Relaxed structures: amorphous Si28La27Al23B22 oxide

A learned potential made each cell by melting and quenching, and DFT then relaxed it at 0 K.

A cell of the glass, with its volume free (Al9B9La10O64Si11), relaxed in r2SCAN+rVV10:
103
Lattice="10.9885 0 0 0 10.9885 0 0 0 10.9885" pbc="T T T"
La 2.411 3.58 0.126
Si 5.575 8.437 0.234
O 8.528 6.748 0.303
O 4.195 2.116 0.363
Al 10.454 9.414 0.433
La 7.419 0.182 0.762
Si 9.881 3.794 0.886
O 6.557 4.116 0.884
Al 3.682 6.324 0.932
O 9.624 2.201 1.047
O 5.276 7.111 1.086
O 8.701 8.994 1.06
O 5.702 9.639 1.28
O 0.307 8.142 1.405
O 10.608 10.763 1.487
O 0.336 4.113 1.599
O 8.876 4.611 1.903
O 3.189 5.023 2.016
O 3.041 7.856 2.051
Si 10.271 1.145 2.161
Si 7.281 4.437 2.282
La 9.272 7.071 2.548
Si 1.507 8.057 2.541
O 0.593 1.753 2.934
O 8.964 0.957 3.11
O 7.037 5.816 3.094
Al 0.469 3.504 3.32
O 4.137 10.711 3.312
O 6.374 0.564 3.438
O 7.053 3.254 3.361
La 5.112 8.553 3.439
O 1.217 6.692 3.477
Al 2.613 5.493 3.578
O 1.27 9.265 3.609
B 5.041 0.651 3.687
O 7.638 8.4 3.813
Al 7.632 1.69 3.948
O 10.024 3.637 4.26
O 1.832 4.058 4.256
La 2.105 0.308 4.403
O 4.52 1.724 4.416
O 4.099 6.214 4.378
O 9.606 7.734 5.026
B 8.222 8.04 4.956
La 6.479 5.096 5.289
O 3.267 8.988 5.389
O 8.096 1.956 5.629
B 4.78 2.312 5.634
Al 9.755 2.558 5.577
O 0.21 1.55 5.752
O 4.836 3.63 5.817
B 3.878 6.298 5.775
La 1.085 7.99 5.834
O 5.558 9.332 5.825
O 7.62 7.538 6.105
O 2.585 6.098 6.164
B 4.283 9.278 6.234
O 8.579 5.191 6.39
O 1.118 10.26 6.376
O 2.853 1.807 6.524
O 4.966 6.476 6.571
B 9.853 4.799 6.688
O 10.773 5.834 6.673
O 5.119 1.462 6.781
La 1.712 3.941 6.777
Al 9.248 6.961 6.76
Si 0.281 0.492 7.005
O 10.2 3.529 7.019
B 3.855 1.62 7.413
O 9.764 0.175 7.454
O 4.09 9.43 7.649
O 10.202 8.336 7.72
La 7.392 0.949 7.948
La 6.274 8.074 7.961
O 7.735 9.719 7.96
O 1.021 1.109 8.312
O 8.895 6.639 8.558
O 2.32 7.774 8.611
O 3.74 1.795 8.759
Al 9.398 9.974 8.761
O 1.87 4.971 8.856
B 10.019 7.543 8.94
Si 3.266 9.047 9.013
O 6.821 5.397 9.544
Si 1.651 6.474 9.452
O 0.083 6.841 9.522
O 5.903 3.015 9.57
O 2.586 10.339 9.652
Si 1.27 0.368 9.759
O 5.846 0.475 9.844
O 8.584 0.205 9.891
Al 8.501 5.604 9.941
O 9.412 8.512 9.95
O 0.076 10.215 9.889
Si 4.882 1.753 9.976
O 4.494 8.521 9.975
O 9.563 4.29 10.388
Si 5.853 4.439 10.413
O 6.998 8.386 10.389
O 4.385 5.032 10.636
O 1.39 1.511 10.842
O 2.253 6.476 10.921
B 8.325 8.119 10.942

A cell of the glass, with its volume free (Al9B8La11O64Si11), relaxed in r2SCAN+rVV10:
103
Lattice="11.1393 0 0 0 11.1393 0 0 0 11.1393" pbc="T T T"
La 6.182 6.765 0.035
O 5.057 3.522 0.116
O 8.701 6.267 0.441
B 7.548 10.097 0.456
O 3.303 1.55 0.565
Si 4.888 2.017 0.593
La 1.2 2.689 0.723
O 7.183 8.833 0.805
Si 0.012 10.119 1.242
O 2.713 4.391 1.433
O 1.44 9.377 1.471
O 7.741 11.003 1.522
La 10.681 6.62 1.771
O 10.073 9.05 1.814
O 0.085 0.478 1.851
O 5.73 1.869 1.971
O 5.819 5.557 2.334
O 0.112 4.067 2.409
O 3.822 8.956 2.375
Al 6.649 0.601 2.671
B 9.91 3.991 2.767
Si 2.251 9.144 2.841
O 9.294 2.767 2.949
O 9.152 5.116 2.915
La 8.228 9 3.123
La 7.12 3.773 3.35
O 6.036 7.891 3.393
O 5.912 10.368 3.386
O 1.694 7.752 3.509
Si 4.939 9.123 3.535
O 2.115 2.105 3.65
La 2.652 4.382 3.699
Si 5.711 6.316 3.763
O 2.115 10.411 3.832
La 10.902 1.357 3.983
O 7.206 1.414 4.167
O 10.279 7.749 4.227
O 8.919 10.924 4.241
O 4.87 3.358 4.343
O 4.237 6.294 4.452
Al 2.528 0.712 4.721
O 6.828 5.766 4.787
B 8.209 0.779 4.855
O 0.536 5.501 4.892
Al 0.896 7.265 5.018
O 4.252 9.009 4.957
B 9.792 8.105 5.439
O 4.047 1.019 5.662
Si 4.398 2.663 5.7
O 10.199 3.441 5.691
Al 3.79 7.523 5.682
O 1.184 0.929 5.839
O 8.546 8.459 5.756
O 8.669 1.191 6.085
Si 11.037 4.749 6.191
O 2.22 7.08 6.173
O 3.143 3.472 6.298
O 10.899 8.054 6.393
O 5.581 2.457 6.832
Al 8.972 2.766 6.784
O 7.558 3.78 6.847
O 9.962 5.787 6.968
B 6.222 3.664 7.185
La 7.349 6.331 7.242
O 4.712 7.314 7.188
O 0.991 4.403 7.295
Al 4.846 0.519 7.425
O 4.467 9.944 7.444
O 5.532 4.723 7.609
La 1.48 2.139 7.736
Si 10.507 7.144 7.779
La 8.528 10.037 7.845
O 6.522 0.355 8.07
La 3.116 5.43 8.122
O 6.753 8.491 8.079
Si 5.157 8.658 8.061
O 9.802 2.857 8.289
O 10.497 0.136 8.408
O 9.271 7.843 8.447
O 3.601 1.174 8.5
O 0.643 6.836 8.68
O 7.642 5.598 9.581
O 2.438 7.883 9.607
O 4.709 8.477 9.64
Al 6.813 0.808 9.729
Si 9.225 2.802 9.801
Si 11.006 0.402 9.888
O 7.727 2.266 9.868
O 2.413 3.838 9.858
B 1.232 7.283 9.893
O 1.41 0.967 9.964
B 3.373 8.834 9.953
Al 3.251 0.583 10.138
O 4.252 5.894 10.282
O 7.738 10.541 10.296
O 3.098 10.035 10.408
B 8.613 5.399 10.536
O 5.33 0.876 10.635
O 10.264 1.756 10.564
O 9.434 4.241 10.551
O 10.842 10.222 10.787
Al 3.599 4.48 11.041
O 0.759 6.92 11.064

A cell of the glass, with its volume free (Al9B9La10O64Si11), relaxed in r2SCAN+rVV10:
103
Lattice="10.9683 0 0 0 10.9683 0 0 0 10.9683" pbc="T T T"
O 1.698 4.437 0.071
O 6.831 5.792 0.059
O 7.142 0.337 0.174
O 9.17 4.314 0.249
Si 8.431 5.804 0.435
B 5.782 4.965 0.497
O 0.925 7.125 0.482
O 4.605 10.064 0.484
Si 2.339 7.798 0.742
O 2.943 2.542 0.936
La 1.135 0.86 0.992
O 9.666 1.727 1.222
O 3.608 6.99 1.285
La 10.013 8.55 1.324
La 5.947 8.417 1.447
Al 9.067 3.301 1.714
O 5.254 5.074 1.708
O 1.962 9.011 1.859
O 7.371 3.414 1.977
O 8.565 6.26 1.99
B 9.442 0.73 2.239
O 10.391 10.74 2.31
O 5.483 2.011 2.408
O 7.905 9.078 2.374
Al 4.1 5.968 2.692
B 6.333 3.061 2.799
O 5.723 10.441 3.019
O 3.298 0.66 3.145
O 8.386 0.855 3.079
O 9.893 3.714 3.198
Si 4.874 0.809 3.445
O 0.95 1.968 3.44
O 5.251 7.116 3.435
Si 1.644 8.541 3.4
Al 7.449 10.392 3.442
O 2.341 7.105 3.653
O 0.051 8.342 3.664
O 3.479 4.834 3.918
O 6.191 3.735 3.963
La 7.836 5.426 4.003
Si 0.102 3.137 4.157
Al 1.916 0.697 4.328
O 1.842 9.838 4.363
Al 2.144 5.655 4.67
O 5.346 1.266 4.919
O 0.816 4.454 4.868
Al 5.487 7.367 5.136
O 7.278 7.559 5.097
O 7.423 10.161 5.214
Al 0.119 9.355 5.258
O 0.177 0.224 5.491
O 2.695 1.62 5.614
O 10.539 2.526 5.629
La 4.643 3.558 5.739
O 9.148 4.764 5.803
O 9.554 8.825 5.816
Si 8.004 8.776 5.898
O 5.441 5.864 6.026
O 4.697 8.654 5.958
B 10.367 1.18 6.141
O 2.426 6.22 6.277
O 7.156 3.217 6.543
O 0.998 8.483 6.544
Al 10.773 4.257 6.662
La 6.831 0.942 6.85
B 4.412 9.518 6.917
O 3.252 10.274 6.928
Si 3.176 0.943 6.996
Si 8.23 4.305 7.101
Si 1.276 6.983 7.123
O 9.536 0.988 7.168
O 0.015 5.956 7.216
O 4.521 1.636 7.494
O 7.536 8.666 7.452
Al 5.884 5.876 7.735
O 1.112 3.647 7.765
O 7.575 5.551 7.853
O 1.866 1.095 7.979
O 9.464 3.743 8.042
O 5.281 9.812 7.984
O 5.154 4.36 8.222
Si 6.351 8.658 8.535
O 1.557 7.302 8.692
O 5.553 7.293 8.666
Si 1.533 2.491 8.785
La 1.167 9.686 8.81
O 7.733 0.055 8.876
O 6.544 2.6 9.239
B 5.729 3.686 9.25
La 9.007 1.905 9.579
O 2.887 2.916 9.604
La 0.211 5.584 9.73
O 0.391 2.056 9.859
O 6.857 9.158 10.027
B 7.265 10.537 10.059
O 2.828 0.085 10.296
O 2.873 8.721 10.449
O 9.254 6.869 10.532
O 5.3 4.034 10.571
O 10.942 10.078 10.617
B 3.475 9.946 10.749
B 2.521 3.4 10.927
La 4.906 1.513 10.957

A cell of the glass, with its volume free (Al9B8La11O62Si10), relaxed in r2SCAN+rVV10:
100
Lattice="11.098 0 0 0 11.098 0 0 0 11.098" pbc="T T T"
O 0.876 4.773 0.023
Al 7.367 4.822 0.348
Al 4.563 3.738 0.43
O 2.96 1.523 0.531
O 5.604 5.127 0.566
Si 2.146 5.405 0.77
La 5.174 7.493 1.025
B 6.504 10.338 1.228
O 7.191 0.392 1.317
O 8.192 3.582 1.313
O 3.061 4.166 1.262
O 3.249 8.729 1.319
La 0.973 2.695 1.421
O 7.631 6.318 1.404
B 3.931 1.517 1.455
O 5.013 2.332 1.47
La 1.019 8.372 1.859
O 1.288 10.752 1.871
O 1.529 6.063 2.134
O 9.829 1.908 2.21
O 6.167 9.508 2.252
O 3.816 0.596 2.525
Si 9.118 3.375 2.624
B 7.22 6.098 2.684
O 10.435 4.323 2.755
Si 2.266 0.219 3.042
O 10.101 9.082 3.128
O 6.135 6.786 3.19
O 1.433 1.505 3.529
O 7.878 5.173 3.475
Al 0.541 5.38 3.477
La 5.974 1.34 3.667
La 10.202 0.238 3.769
O 8.244 2.969 3.982
O 6.003 3.711 4.07
O 0.095 6.929 4.098
O 2.481 10.156 4.148
O 1.61 4.296 4.237
O 7.795 10.888 4.279
O 3.754 3.289 4.355
B 7.396 4.143 4.356
Si 10.215 8.152 4.471
La 6.576 8.587 4.579
B 4.806 4.095 4.689
B 2.438 3.442 4.843
O 8.84 7.681 5.17
O 4.345 0.632 5.431
O 4.55 9.095 5.431
O 10.915 9.183 5.548
Si 3.534 10.321 5.45
O 4.759 5.058 5.617
B 7.71 11.056 5.667
O 7.478 4.509 5.796
O 11.069 0.75 5.989
O 2.064 2.751 5.975
O 7.167 1.142 6.067
O 10.373 3.782 6.219
Al 0.35 2.443 6.393
O 8.013 10.032 6.472
Al 6.124 5.397 6.607
Al 0.669 10.315 6.614
O 2.428 10.495 6.674
Al 8.817 4.056 6.902
O 6.347 7.14 6.882
La 9.159 8.322 7.476
Al 7.172 1.616 7.739
La 3.298 1.532 7.78
O 8.9 5.612 7.841
O 5.584 2.395 7.914
O 8.381 2.804 8.018
O 0.64 2.431 8.133
O 0.114 9.527 8.081
O 6.03 4.913 8.269
O 2.229 5.538 8.441
Si 6.152 7.562 8.456
O 6.419 9.163 8.537
La 0.243 4.846 8.901
O 10.821 7.232 8.992
O 2.295 8.326 9.044
O 7.079 0.489 9.124
Si 5.661 3.564 9.077
B 8.307 5.85 9.08
O 4.482 10.954 9.107
O 9.889 0.549 9.172
O 7.55 7.045 9.195
Si 0.685 8.513 9.247
O 1.592 0.514 9.314
Si 0.178 1.326 9.293
Al 3.102 6.767 9.254
O 4.819 7.231 9.271
Si 5.973 10.448 9.432
O 4.202 3.468 9.794
O 8.584 5.123 10.155
O 6.715 3.284 10.291
O 10.97 2.298 10.585
La 8.527 1.687 10.772
O 0.604 9.072 10.773
La 2.826 10.295 10.778
O 3 6.459 11.019
O 5.967 9.91 11.018

A cell of the glass, with its volume free (Al8B8La10O61Si11), relaxed in r2SCAN+rVV10:
98
Lattice="10.9671 0 0 0 10.9671 0 0 0 10.9671" pbc="T T T"
O 0.734 5.15 0.043
O 5.58 8.028 0.438
O 4.448 10.853 0.364
O 8.141 1.855 0.532
O 6.126 3.793 0.537
La 1.072 7.468 0.467
O 10.46 9.509 0.722
La 10.698 0.96 0.771
B 7.076 4.863 0.753
Si 9.192 8.492 0.873
La 3.5 4.414 0.974
O 6.685 10.827 1.016
O 2.174 0.672 1.088
O 9.918 7.043 1.165
Si 7.563 1.009 1.83
O 7.95 4.631 1.797
Si 4.985 7.512 1.854
O 3.379 7.888 1.857
O 5.046 5.92 2.12
O 8.242 8.842 2.149
O 0.124 2.665 2.325
O 1.911 5.612 2.311
La 10.214 4.992 2.353
O 8.852 0.581 2.689
La 4.064 0.584 2.904
O 6.498 1.615 2.912
O 4.005 3.311 2.938
O 5.709 8.468 2.953
Al 2.601 6.916 3.197
Si 7.287 8.414 3.355
La 6.308 4.122 3.514
B 0.694 2.797 3.568
O 1.319 8.025 3.637
O 7.582 6.916 3.844
O 1.81 2.086 3.963
O 10.01 6.819 4.137
O 3.536 10.153 4.344
O 0.154 3.798 4.361
Al 3.191 3.014 4.494
O 7.471 9.416 4.627
O 8.536 5.074 4.714
O 3.564 6.699 4.668
B 8.645 6.579 4.794
Si 0.19 7.77 4.789
La 8.046 0.689 5.047
O 4.417 1.89 5.096
O 10.621 9.291 5.204
O 7.77 2.96 5.275
O 2.777 4.359 5.524
O 5.352 4.865 5.477
B 8.364 4.106 5.653
Si 3.94 5.506 5.745
La 3.067 8.752 5.863
O 0.952 7.07 6.025
O 8.615 7.253 6.031
B 0.034 10.141 6.197
Al 7.535 8.602 6.258
O 10.206 0.297 6.404
B 4.768 1.581 6.393
O 5.914 7.93 6.41
La 0.549 4.703 6.469
O 5.918 0.838 6.618
O 8.889 4.36 6.9
O 1.15 9.948 6.981
O 0.552 2.45 7.192
O 3.575 6.107 7.272
O 7.637 10.06 7.279
O 4.003 2.004 7.428
Si 10.553 1.319 7.72
B 5.467 8.155 7.656
O 4.393 9.051 7.764
O 9.093 2.008 8.087
Al 6.549 0.181 8.179
Si 9.008 3.635 8.354
O 1.914 4.574 8.709
O 10.386 4.389 8.806
Si 3.369 5.384 8.753
O 5.947 7.608 8.815
Al 1.213 10.154 8.764
Al 4.588 2.599 8.926
O 10.872 0.314 8.967
O 4.531 4.323 9.034
O 6.185 1.801 9.194
O 7.908 3.887 9.431
O 2.658 10.954 9.433
O 1.497 8.621 9.506
O 6.05 10.298 9.682
Si 0.703 4.1 9.797
La 3.88 8.706 9.916
O 3.269 6.374 10.035
O 0.702 2.608 10.327
Al 6.886 7.476 10.295
O 3.698 2.246 10.436
Al 7.08 2.75 10.41
O 8.301 8.433 10.5
Si 3.103 0.783 10.761
O 7.098 5.926 10.941
B 5.818 10.688 10.957

A cell of the glass, with its volume free (Al9B9La10O62Si10), relaxed in r2SCAN+rVV10:
100
Lattice="11.0241 0 0 0 11.0241 0 0 0 11.0241" pbc="T T T"
La 3.789 5.816 0.101
B 6.859 9.627 0.11
La 7.627 1.585 0.226
O 6.975 8.327 0.341
O 5.533 3.412 0.511
O 9.781 9.224 0.67
O 6.001 10.502 0.684
B 6.488 4.351 0.772
O 4.123 8.462 0.775
Al 2.195 11.009 0.82
O 6.181 5.69 0.858
O 2.88 3.791 1.024
O 7.771 3.888 0.981
O 1.654 6.965 0.953
O 8.925 6.474 1.284
O 0.625 3.074 1.361
Al 9.218 4.772 1.352
Al 7.259 7.022 1.451
O 3.689 0.284 1.744
O 9.324 0.806 1.68
Al 4.708 9.849 1.722
B 1.854 3.438 1.8
O 1 10.852 2.061
Al 9.373 10.121 2.155
La 4.507 2.398 2.408
O 6.686 1.628 2.467
Si 1.808 6.935 2.569
O 3.24 6.142 2.709
O 9.679 4.285 2.99
O 7.747 10.161 2.988
O 0.628 5.939 3.148
O 6.76 7.337 3.077
O 2.23 3.186 3.185
O 1.765 8.342 3.325
O 4.875 9.218 3.289
La 10.617 1.668 3.387
Al 1.013 9.877 3.523
Si 7.299 0.616 3.555
O 10.261 9.776 3.649
O 5.146 4.369 4.008
Si 10.606 5.091 4.086
Si 5.72 8.099 4.051
Al 3.934 5.647 4.224
B 1.85 3.893 4.346
O 8.536 1.116 4.475
O 1.433 0.129 4.704
O 6.096 0.326 4.653
O 0.509 3.74 4.65
O 4.76 7.011 4.86
O 2.613 4.749 5.03
O 4.714 2.187 5.119
Si 5.543 3.614 5.4
O 6.435 8.721 5.37
B 5.242 0.948 5.491
O 10.167 5.689 5.469
La 8.503 9.541 5.485
O 7.038 3.266 5.744
O 10.597 1.312 6.043
Si 1.129 0.865 6.134
O 2.059 2.122 6.547
O 4.962 4.577 6.632
O 4.9 0.432 6.709
La 8.609 2.209 6.947
O 7.975 7.498 7.107
O 10.189 8.87 7.087
O 2.966 7.213 7.161
La 5.449 7.397 7.221
O 7.486 0.084 7.273
La 0.741 4.715 7.374
O 1.375 10.848 7.397
Si 9.377 7.604 7.833
Si 5.99 10.847 7.841
B 4.926 4.419 8.023
O 10.369 6.409 8.212
Al 0.302 9.721 8.157
O 5.583 9.403 8.309
O 9.724 3.818 8.372
O 4.815 3.069 8.462
La 2.845 1.415 8.648
Si 2.357 7.378 8.606
B 5.904 2.283 8.842
O 4.937 5.448 8.851
O 1.145 8.418 8.924
O 7.161 2.678 8.976
O 5.557 0.933 9.062
O 1.334 3.181 9.163
O 1.874 5.967 9.289
O 9.145 8.216 9.397
O 10.327 10.536 9.352
O 3.581 7.858 9.639
B 9.787 3.654 9.706
Si 9.306 9.636 10.191
O 9.874 2.375 10.277
O 7.823 10.314 10.311
O 2.781 9.959 10.527
Al 0.616 2.511 10.641
La 10.838 6.893 10.596
B 3.487 8.818 10.65
O 1.742 1.22 10.741
O 9.987 4.657 10.69
